Relaxed structures: P63/mmc Cr2AlC(0001) on Cmcm Nb2B3(010)

12 cells of Cr2AlC(0001) on 8 of Nb2B3(010), with [5-1-40] along [201]; the film is strained by +1.9% and −2.3% in the plane and +0.0% along its normal. The learned potential PET-MAD placed the film on the substrate, for up to three pairs of terminations. DFT then relaxed up to 6 Å on each side of the interface, with the rest of the substrate held and the rest of the film rigid, and the same atoms of each slab alone.

The interface (24 Al, 96 B, 24 C, 48 Cr and 64 Nb atoms), relaxed in r2SCAN+rVV10:
256
Lattice="3.1233 6.6035 0 -9.3698 6.6035 0 0 0 44.8" pbc="T T F"
Nb -2.341 1.65 7.149
Nb -5.465 4.951 7.149
Nb -2.341 4.951 7.149
Nb 0.782 4.951 7.149
Nb -8.588 8.253 7.149
Nb -5.465 8.253 7.149
Nb -2.341 8.253 7.149
Nb -5.465 11.555 7.149
B -3.903 3.297 7.848
B -0.78 3.297 7.848
B -7.026 6.599 7.848
B -3.903 6.599 7.848
B -0.78 6.599 7.848
B 2.344 6.599 7.848
B -7.026 9.901 7.848
B -3.903 9.901 7.848
B -2.342 3.3 8.789
B 0.781 3.3 8.789
B -8.588 6.601 8.789
B -5.465 6.601 8.789
B -2.342 6.601 8.789
B 0.781 6.601 8.789
B -5.465 9.903 8.789
B -2.342 9.903 8.789
Nb -0.781 1.649 9.705
Nb -3.905 4.951 9.705
Nb -0.781 4.951 9.705
Nb 2.342 4.951 9.705
Nb -7.028 8.253 9.705
Nb -3.905 8.253 9.705
Nb -0.781 8.253 9.705
Nb -3.905 11.555 9.705
B -2.343 3.3 10.587
B 0.78 3.3 10.587
B -8.59 6.602 10.587
B -5.467 6.602 10.587
B -2.343 6.602 10.587
B 0.78 6.601 10.587
B -5.467 9.903 10.587
B -2.343 9.903 10.587
B -3.905 3.3 11.483
B -0.782 3.3 11.483
B -7.028 6.602 11.483
B -3.905 6.602 11.483
B -0.782 6.602 11.483
B 2.342 6.602 11.483
B -7.028 9.904 11.483
B -3.905 9.904 11.483
Nb -2.342 1.651 12.359
Nb 0.781 1.651 12.359
Nb -5.466 4.953 12.359
Nb -2.342 4.953 12.359
Nb 0.781 4.953 12.359
Nb -5.466 8.254 12.359
Nb -2.343 8.254 12.359
Nb -5.466 11.556 12.359
B -3.904 3.302 13.269
B -0.781 3.302 13.269
B -7.027 6.604 13.269
B -3.904 6.604 13.269
B -0.781 6.604 13.269
B 2.342 6.604 13.269
B -7.027 9.905 13.269
B -3.904 9.905 13.269
B -2.342 3.302 14.233
B 0.781 3.302 14.233
B -8.589 6.604 14.233
B -5.466 6.604 14.233
B -2.342 6.604 14.233
B 0.781 6.604 14.233
B -5.466 9.905 14.233
B -2.342 9.905 14.233
Nb -0.781 1.651 14.96
Nb -7.027 4.953 14.96
Nb -3.904 4.953 14.96
Nb -0.781 4.953 14.96
Nb 2.342 4.953 14.96
Nb -7.027 8.254 14.96
Nb -3.904 8.254 14.96
Nb -0.781 8.254 14.96
Nb -2.342 3.302 16.81
Nb 0.781 3.302 16.81
Nb -8.589 6.604 16.81
Nb -5.466 6.604 16.81
Nb -2.342 6.604 16.81
Nb 0.781 6.604 16.81
Nb -5.466 9.905 16.81
Nb -2.342 9.905 16.81
B -0.781 1.651 17.537
B -7.027 4.953 17.537
B -3.904 4.953 17.537
B -0.781 4.953 17.537
B 2.342 4.953 17.537
B -7.027 8.254 17.537
B -3.904 8.254 17.537
B -0.781 8.254 17.537
B -2.342 1.651 18.5
B 0.781 1.651 18.5
B -5.466 4.953 18.5
B -2.342 4.953 18.5
B 0.781 4.953 18.5
B -5.466 8.254 18.5
B -2.343 8.254 18.5
B -5.466 11.556 18.5
Nb -3.904 3.302 19.41
Nb -0.781 3.302 19.41
Nb -7.027 6.604 19.41
Nb -3.904 6.604 19.41
Nb -0.781 6.604 19.41
Nb 2.342 6.604 19.41
Nb -7.027 9.905 19.41
Nb -3.904 9.905 19.41
B -2.341 1.651 20.299
B 0.779 1.651 20.306
B -5.467 4.95 20.298
B -2.342 4.956 20.298
B 0.78 4.95 20.304
B -5.469 8.253 20.299
B -2.343 8.255 20.297
B -5.467 11.557 20.303
B -0.774 1.654 21.201
B -3.906 4.952 21.197
B -0.777 4.961 21.199
B 2.342 4.952 21.202
B -3.909 8.247 21.196
B -7.037 8.251 21.202
B -0.78 8.263 21.195
B -3.911 11.548 21.2
Nb -2.336 3.314 22.078
Nb 0.775 3.301 22.101
Nb -8.587 6.6 22.099
Nb -5.476 6.59 22.078
Nb -2.34 6.611 22.08
Nb 0.784 6.611 22.085
Nb -5.471 9.896 22.087
Nb -2.349 9.899 22.082
B -0.781 1.652 23.027
B -3.908 4.947 23.018
B -0.782 4.987 23.033
B 2.34 4.953 23.01
B -3.908 8.213 23.018
B -7.033 8.257 23.019
B -0.781 8.291 23.017
B -3.904 11.529 23.032
B -2.338 1.68 23.885
B -5.474 4.925 23.885
B -2.343 4.977 23.876
B 0.768 4.968 23.934
B -5.472 8.223 23.891
B -2.348 8.253 23.878
B -5.455 11.539 23.946
B 0.771 1.653 23.986
Nb -0.811 3.327 24.727
Nb -7.019 6.602 24.72
Nb 2.33 6.572 24.703
Nb -0.758 6.685 24.743
Nb -3.935 9.836 24.737
Nb -7.028 9.918 24.704
Nb -3.884 3.334 24.785
Nb -3.927 6.55 24.773
Cr -8.556 8.216 26.733
Cr 1.027 4.419 26.798
Cr -5.621 11.998 26.764
Cr 1.273 7.198 26.927
Cr -5.866 9.251 26.923
Cr -1.302 6.007 27.035
Cr -6.126 6.531 27.038
Cr -1.583 3.286 27.064
Cr -3.887 4.92 27.109
Cr -3.617 7.683 27.076
Cr -1.009 8.759 27.082
Cr -3.295 10.406 27.054
C -0.14 0.311 27.835
C 0.128 3.08 27.916
C -6.924 8.022 27.935
C -6.655 10.764 27.851
C -7.17 5.284 28.017
C 0.376 5.851 27.987
C -2.508 1.986 28.109
C -2.253 4.725 28.127
C -1.98 7.469 28.109
C -4.287 9.158 28.121
C -4.813 3.618 28.153
C -4.54 6.394 28.17
Cr -0.78 1.764 29.032
Cr 2.052 5.633 28.969
Cr -7.925 6.769 29.002
Cr -7.619 9.507 28.974
Cr -0.531 4.532 29.093
Cr -5.309 7.881 29.145
Cr -5.069 10.64 29.067
Cr -3.181 3.43 29.209
Cr -5.554 5.112 29.18
Cr -2.914 6.194 29.199
Cr -0.315 7.265 29.15
Cr -2.666 8.948 29.193
Al -1.513 3.224 31.193
Al 1.074 4.354 31.158
Al -3.916 4.894 31.234
Al -1.275 5.97 31.218
Al -6.287 6.577 31.196
Al 1.343 7.087 31.167
Al -3.665 7.653 31.228
Al -8.572 8.216 31.16
Al -1.037 8.726 31.231
Al -6.012 9.34 31.184
Al -3.417 10.414 31.209
Al -5.733 12.086 31.169
Cr -0.85 1.797 33.274
Cr -3.192 3.447 33.274
Cr -0.59 4.548 33.274
Cr -5.535 5.098 33.274
Cr 2.013 5.649 33.274
Cr -2.932 6.199 33.274
Cr -7.877 6.749 33.274
Cr -0.33 7.3 33.274
Cr -5.275 7.85 33.274
Cr -2.672 8.95 33.274
Cr -7.617 9.501 33.274
Cr -5.014 10.601 33.274
C -0.146 0.333 34.357
C -2.489 1.984 34.357
C 0.114 3.084 34.357
C -4.831 3.634 34.357
C -2.228 4.735 34.357
C -7.174 5.285 34.357
C 0.374 5.836 34.357
C -4.571 6.386 34.357
C -1.968 7.486 34.357
C -6.913 8.037 34.357
C -4.311 9.137 34.357
C -6.653 10.788 34.357
Cr -1.526 3.269 35.417
Cr 1.077 4.37 35.417
Cr -3.869 4.92 35.417
Cr -1.266 6.021 35.417
Cr -6.211 6.571 35.417
Cr 1.337 7.121 35.417
Cr -3.608 7.672 35.417
Cr -8.554 8.222 35.417
Cr -1.006 8.772 35.417
Cr -5.951 9.323 35.417
Cr -3.348 10.423 35.417
Cr -5.691 12.074 35.417
Al -0.824 1.805 37.592
Al -3.167 3.456 37.592
Al -0.564 4.556 37.592
Al -5.509 5.107 37.592
Al 2.039 5.657 37.592
Al -2.906 6.207 37.592
Al -7.851 6.758 37.592
Al -0.304 7.308 37.592
Al -5.249 7.858 37.592
Al -2.646 8.959 37.592
Al -7.591 9.509 37.592
Al -4.989 10.61 37.592

The strained slab of P63/mmc Cr2AlC(0001) alone (24 Al, 24 C and 48 Cr atoms), relaxed in r2SCAN+rVV10:
96
Lattice="3.1233 6.6035 0 -9.3698 6.6035 0 0 0 24" pbc="T T F"
Cr -1.568 3.253 6.737
Cr 1.035 4.354 6.737
Cr -3.91 4.904 6.737
Cr -1.307 6.005 6.737
Cr -6.253 6.555 6.737
Cr 1.295 7.106 6.737
Cr -3.65 7.656 6.737
Cr -8.595 8.206 6.737
Cr -1.047 8.756 6.737
Cr -5.992 9.307 6.737
Cr -3.39 10.407 6.737
Cr -5.732 12.058 6.737
C -0.188 0.316 7.744
C -2.53 1.967 7.744
C 0.072 3.067 7.744
C -4.873 3.617 7.744
C -2.27 4.718 7.744
C -7.215 5.268 7.744
C 0.333 5.819 7.744
C -4.612 6.369 7.744
C -2.01 7.47 7.744
C -6.955 8.02 7.744
C -4.352 9.12 7.744
C -6.695 10.771 7.744
Cr -0.887 1.78 8.834
Cr -3.23 3.431 8.834
Cr -0.627 4.532 8.834
Cr -5.572 5.082 8.834
Cr 1.976 5.632 8.834
Cr -2.97 6.183 8.834
Cr -7.915 6.733 8.834
Cr -0.367 7.283 8.834
Cr -5.312 7.834 8.834
Cr -2.709 8.934 8.834
Cr -7.654 9.485 8.834
Cr -5.052 10.585 8.834
Al 0.74 1.589 10.921
Al -1.602 3.24 10.921
Al 1.001 4.34 10.921
Al -3.944 4.891 10.921
Al -1.342 5.991 10.921
Al -6.287 6.541 10.921
Al 1.261 7.092 10.921
Al -3.684 7.642 10.921
Al -1.082 8.742 10.921
Al -6.027 9.293 10.921
Al -3.424 10.393 10.921
Al -5.766 12.044 10.921
Cr -0.892 1.784 12.999
Cr -3.234 3.434 12.999
Cr -0.631 4.535 12.999
Cr -5.577 5.085 12.999
Cr 1.971 5.636 12.999
Cr -2.974 6.186 12.999
Cr -7.919 6.736 12.999
Cr -0.371 7.287 12.999
Cr -5.316 7.837 12.999
Cr -2.714 8.937 12.999
Cr -7.659 9.488 12.999
Cr -5.056 10.588 12.999
C -0.188 0.32 14.082
C -2.53 1.97 14.082
C 0.072 3.071 14.082
C -4.873 3.621 14.082
C -2.27 4.722 14.082
C -7.215 5.272 14.082
C 0.333 5.822 14.082
C -4.612 6.373 14.082
C -2.01 7.473 14.082
C -6.955 8.024 14.082
C -4.352 9.124 14.082
C -6.695 10.775 14.082
Cr -1.568 3.256 15.143
Cr 1.035 4.357 15.143
Cr -3.91 4.907 15.143
Cr -1.308 6.008 15.143
Cr -6.253 6.558 15.143
Cr 1.295 7.108 15.143
Cr -3.65 7.659 15.143
Cr -8.595 8.209 15.143
Cr -1.047 8.759 15.143
Cr -5.992 9.31 15.143
Cr -3.39 10.41 15.143
Cr -5.732 12.061 15.143
Al -0.866 1.792 17.317
Al -3.208 3.443 17.317
Al -0.606 4.543 17.317
Al -5.551 5.094 17.317
Al 1.997 5.644 17.317
Al -2.948 6.194 17.317
Al -7.893 6.745 17.317
Al -0.345 7.295 17.317
Al -5.29 7.845 17.317
Al -2.688 8.946 17.317
Al -7.633 9.496 17.317
Al -5.03 10.597 17.317

The interface (24 Al, 96 B, 24 C, 48 Cr and 64 Nb atoms), relaxed in r2SCAN+rVV10:
256
Lattice="3.1233 6.6035 0 -9.3698 6.6035 0 0 0 44.8" pbc="T T F"
Nb -2.341 1.65 7.154
Nb -5.465 4.951 7.154
Nb -2.341 4.951 7.154
Nb 0.782 4.951 7.154
Nb -8.588 8.253 7.154
Nb -5.465 8.253 7.154
Nb -2.341 8.253 7.154
Nb -5.465 11.555 7.154
B -3.903 3.297 7.852
B -0.78 3.297 7.852
B -7.026 6.599 7.852
B -3.903 6.599 7.852
B -0.78 6.599 7.852
B 2.344 6.599 7.852
B -7.026 9.901 7.852
B -3.903 9.901 7.852
B -2.342 3.3 8.793
B 0.781 3.3 8.793
B -8.588 6.601 8.793
B -5.465 6.601 8.793
B -2.342 6.601 8.793
B 0.781 6.601 8.793
B -5.465 9.903 8.793
B -2.342 9.903 8.793
Nb -0.781 1.649 9.71
Nb -3.905 4.951 9.71
Nb -0.781 4.951 9.71
Nb 2.342 4.951 9.71
Nb -7.028 8.253 9.71
Nb -3.905 8.253 9.71
Nb -0.781 8.253 9.71
Nb -3.905 11.555 9.71
B -2.343 3.3 10.591
B 0.78 3.3 10.591
B -8.59 6.602 10.591
B -5.467 6.602 10.591
B -2.343 6.602 10.591
B 0.78 6.601 10.591
B -5.467 9.903 10.591
B -2.343 9.903 10.591
B -3.905 3.3 11.488
B -0.782 3.3 11.488
B -7.028 6.602 11.488
B -3.905 6.602 11.488
B -0.782 6.602 11.488
B 2.342 6.602 11.488
B -7.028 9.904 11.488
B -3.905 9.904 11.488
Nb -2.342 1.651 12.363
Nb 0.781 1.651 12.363
Nb -5.466 4.953 12.363
Nb -2.342 4.953 12.363
Nb 0.781 4.953 12.363
Nb -5.466 8.254 12.363
Nb -2.343 8.254 12.363
Nb -5.466 11.556 12.363
B -3.904 3.302 13.274
B -0.781 3.302 13.274
B -7.027 6.604 13.274
B -3.904 6.604 13.274
B -0.781 6.604 13.274
B 2.342 6.604 13.274
B -7.027 9.905 13.274
B -3.904 9.905 13.274
B -2.342 3.302 14.237
B 0.781 3.302 14.237
B -8.589 6.604 14.237
B -5.466 6.604 14.237
B -2.342 6.604 14.237
B 0.781 6.604 14.237
B -5.466 9.905 14.237
B -2.342 9.905 14.237
Nb -0.781 1.651 14.964
Nb -7.027 4.953 14.964
Nb -3.904 4.953 14.964
Nb -0.781 4.953 14.964
Nb 2.342 4.953 14.964
Nb -7.027 8.254 14.964
Nb -3.904 8.254 14.964
Nb -0.781 8.254 14.964
Nb -2.342 3.302 16.814
Nb 0.781 3.302 16.814
Nb -8.589 6.604 16.814
Nb -5.466 6.604 16.814
Nb -2.342 6.604 16.814
Nb 0.781 6.604 16.814
Nb -5.466 9.905 16.814
Nb -2.342 9.905 16.814
B -0.781 1.651 17.541
B -7.027 4.953 17.541
B -3.904 4.953 17.541
B -0.781 4.953 17.541
B 2.342 4.953 17.541
B -7.027 8.254 17.541
B -3.904 8.254 17.541
B -0.781 8.254 17.541
B -2.342 1.651 18.504
B 0.781 1.651 18.504
B -5.466 4.953 18.504
B -2.342 4.953 18.504
B 0.781 4.953 18.504
B -5.466 8.254 18.504
B -2.343 8.254 18.504
B -5.466 11.556 18.504
Nb -3.904 3.302 19.415
Nb -0.781 3.302 19.415
Nb -7.027 6.604 19.415
Nb -3.904 6.604 19.415
Nb -0.781 6.604 19.415
Nb 2.342 6.604 19.415
Nb -7.027 9.905 19.415
Nb -3.904 9.905 19.415
B -2.342 1.657 20.304
B 0.78 1.653 20.302
B -5.468 4.947 20.305
B -2.342 4.953 20.305
B 0.781 4.959 20.303
B -5.467 8.248 20.303
B -2.344 8.25 20.306
B -5.466 11.553 20.301
B -0.78 1.658 21.2
B -3.907 4.946 21.21
B -0.781 4.959 21.206
B 2.344 4.955 21.197
B -3.908 8.246 21.206
B -7.027 8.252 21.196
B -0.783 8.253 21.21
B -3.907 11.55 21.201
Nb -2.339 3.313 22.097
Nb 0.785 3.312 22.08
Nb -8.587 6.602 22.075
Nb -5.473 6.586 22.086
Nb -2.346 6.596 22.097
Nb 0.784 6.621 22.089
Nb -5.47 9.896 22.078
Nb -2.349 9.888 22.095
B -0.777 1.687 23.028
B -3.91 4.926 23.05
B -0.779 4.98 23.036
B 2.345 4.963 23.02
B -7.03 8.238 23.015
B -3.914 8.231 23.04
B -0.782 8.248 23.039
B -3.913 11.535 23.026
B -2.326 1.683 23.913
B 0.784 1.667 23.887
B -5.476 4.906 23.916
B -2.351 4.964 23.933
B 0.808 4.993 23.9
B -5.484 8.223 23.905
B -2.358 8.223 23.928
B -5.485 11.544 23.902
Nb -0.708 3.393 24.732
Nb -7.066 6.56 24.71
Nb -3.983 6.572 24.735
Nb 2.393 6.654 24.685
Nb -7.035 9.878 24.679
Nb -3.972 9.882 24.717
Nb -3.92 3.239 24.757
Nb -0.732 6.621 24.76
Al -5.556 8.481 26.795
Al -5.445 11.358 26.795
Al -8.334 7.515 26.992
Al 1.255 3.623 27.138
Al -1.083 5.239 27.115
Al -5.85 5.788 27.068
Al -0.787 8.103 27.133
Al -1.379 2.509 27.152
Al -3.597 4.287 27.208
Al 1.482 6.367 27.169
Al -3.189 6.969 27.23
Al -2.908 9.691 27.167
Cr 2.322 4.925 29.145
Cr -7.308 8.768 29.142
Cr -0.536 1.076 29.179
Cr -2.876 2.716 29.243
Cr -0.288 3.826 29.217
Cr -5.223 4.398 29.219
Cr -2.597 5.466 29.242
Cr -7.562 6.027 29.153
Cr -0.031 6.581 29.224
Cr -4.953 7.145 29.189
Cr -2.342 8.239 29.233
Cr -4.684 9.879 29.153
C 0.44 2.357 30.243
C -6.604 7.312 30.224
C -6.338 10.06 30.2
C -3.749 11.173 30.24
C -6.076 12.813 30.22
C -1.915 4.004 30.302
C 0.697 5.108 30.257
C -4.259 5.681 30.274
C -1.658 6.766 30.302
C 0.952 7.855 30.28
C -4 8.431 30.256
C -1.397 9.53 30.296
Cr -1.196 2.533 31.341
Cr 1.409 3.639 31.311
Cr -5.914 5.862 31.326
Cr 1.666 6.387 31.323
Cr -3.307 6.961 31.346
Cr -8.234 7.496 31.305
Cr -5.649 8.609 31.305
Cr -3.053 9.715 31.338
Cr -5.388 11.35 31.297
Cr -3.565 4.208 31.357
Cr -0.937 5.294 31.353
Cr -0.689 8.051 31.36
Al -0.5 1.09 33.412
Al -2.843 2.741 33.412
Al -0.24 3.841 33.412
Al -5.185 4.392 33.412
Al -2.583 5.492 33.412
Al -7.528 6.043 33.412
Al 0.02 6.593 33.412
Al -4.925 7.143 33.412
Al -2.322 8.244 33.412
Al -7.267 8.794 33.412
Al -4.665 9.895 33.412
Al -7.007 11.546 33.412
Cr -1.204 2.556 35.516
Cr 1.398 3.657 35.516
Cr -3.547 4.207 35.516
Cr -0.944 5.308 35.516
Cr -5.889 5.858 35.516
Cr 1.658 6.408 35.516
Cr -3.287 6.959 35.516
Cr -8.232 7.509 35.516
Cr -0.684 8.059 35.516
Cr -5.629 8.609 35.516
Cr -3.026 9.71 35.516
Cr -5.369 11.361 35.516
C 0.432 2.369 36.613
C -1.91 4.02 36.613
C 0.693 5.121 36.613
C -4.252 5.671 36.613
C -1.65 6.772 36.613
C -6.595 7.322 36.613
C 0.953 7.872 36.613
C -3.992 8.422 36.613
C -1.389 9.523 36.613
C -6.335 10.073 36.613
C -3.732 11.174 36.613
C -6.074 12.825 36.613
Cr -0.532 1.081 37.63
Cr -2.874 2.732 37.63
Cr -0.272 3.832 37.63
Cr -5.217 4.382 37.63
Cr 2.331 4.933 37.63
Cr -2.614 5.483 37.63
Cr -7.559 6.033 37.63
Cr -0.011 6.584 37.63
Cr -4.957 7.134 37.63
Cr -2.354 8.235 37.63
Cr -7.299 8.785 37.63
Cr -4.696 9.885 37.63

The strained slab of P63/mmc Cr2AlC(0001) alone (24 Al, 24 C and 48 Cr atoms), relaxed in r2SCAN+rVV10:
96
Lattice="3.1233 6.6035 0 -9.3698 6.6035 0 0 0 24" pbc="T T F"
Al -1.24 2.529 6.804
Al 1.363 3.63 6.804
Al -3.582 4.18 6.804
Al -0.98 5.28 6.804
Al -5.925 5.831 6.804
Al 1.623 6.381 6.804
Al -3.322 6.931 6.804
Al -8.267 7.482 6.804
Al -0.719 8.032 6.804
Al -5.665 8.582 6.804
Al -3.062 9.683 6.804
Al -5.404 11.334 6.804
Cr -0.546 1.061 8.88
Cr -2.889 2.712 8.88
Cr -0.286 3.813 8.88
Cr -5.231 4.363 8.88
Cr 2.317 4.913 8.88
Cr -2.628 5.464 8.88
Cr -7.574 6.014 8.88
Cr -0.026 6.564 8.88
Cr -4.971 7.114 8.88
Cr -2.368 8.215 8.88
Cr -7.313 8.765 8.88
Cr -4.711 9.866 8.88
C 0.416 2.347 9.951
C -1.926 3.998 9.951
C 0.676 5.099 9.951
C -4.269 5.649 9.951
C -1.666 6.75 9.951
C -6.611 7.3 9.951
C 0.937 7.85 9.951
C -4.008 8.4 9.951
C -1.406 9.501 9.951
C -6.351 10.051 9.951
C -3.748 11.152 9.951
C -6.091 12.803 9.951
Cr -1.224 2.532 11.022
Cr 1.378 3.633 11.022
Cr -3.567 4.183 11.022
Cr -0.964 5.283 11.023
Cr -5.909 5.834 11.022
Cr 1.639 6.384 11.022
Cr -3.307 6.934 11.022
Cr -8.252 7.485 11.022
Cr -0.704 8.035 11.022
Cr -5.649 8.585 11.022
Cr -3.046 9.686 11.022
Cr -5.389 11.337 11.022
Al -0.515 1.074 13.103
Al -2.858 2.725 13.103
Al -0.255 3.825 13.103
Al -5.2 4.375 13.103
Al -2.598 5.476 13.103
Al -7.543 6.026 13.103
Al 0.005 6.577 13.103
Al -4.94 7.127 13.103
Al -2.337 8.227 13.103
Al -7.283 8.778 13.103
Al -4.68 9.878 13.103
Al -7.022 11.529 13.103
Cr -1.22 2.54 15.206
Cr 1.383 3.64 15.206
Cr -3.562 4.191 15.206
Cr -0.959 5.291 15.206
Cr -5.904 5.842 15.206
Cr 1.643 6.392 15.206
Cr -3.302 6.942 15.206
Cr -8.247 7.493 15.206
Cr -0.699 8.043 15.206
Cr -5.644 8.593 15.206
Cr -3.042 9.694 15.206
Cr -5.384 11.345 15.206
C 0.417 2.353 16.303
C -1.925 4.004 16.303
C 0.678 5.104 16.303
C -4.268 5.655 16.303
C -1.665 6.755 16.303
C -6.61 7.306 16.303
C 0.938 7.856 16.303
C -4.007 8.406 16.303
C -1.405 9.507 16.303
C -6.35 10.057 16.303
C -3.747 11.158 16.303
C -6.089 12.809 16.303
Cr -0.547 1.064 17.321
Cr -2.889 2.715 17.321
Cr -0.287 3.816 17.321
Cr -5.232 4.366 17.321
Cr 2.316 4.916 17.321
Cr -2.629 5.467 17.321
Cr -7.574 6.017 17.321
Cr -0.026 6.567 17.321
Cr -4.972 7.118 17.321
Cr -2.369 8.218 17.321
Cr -7.314 8.768 17.321
Cr -4.711 9.869 17.321
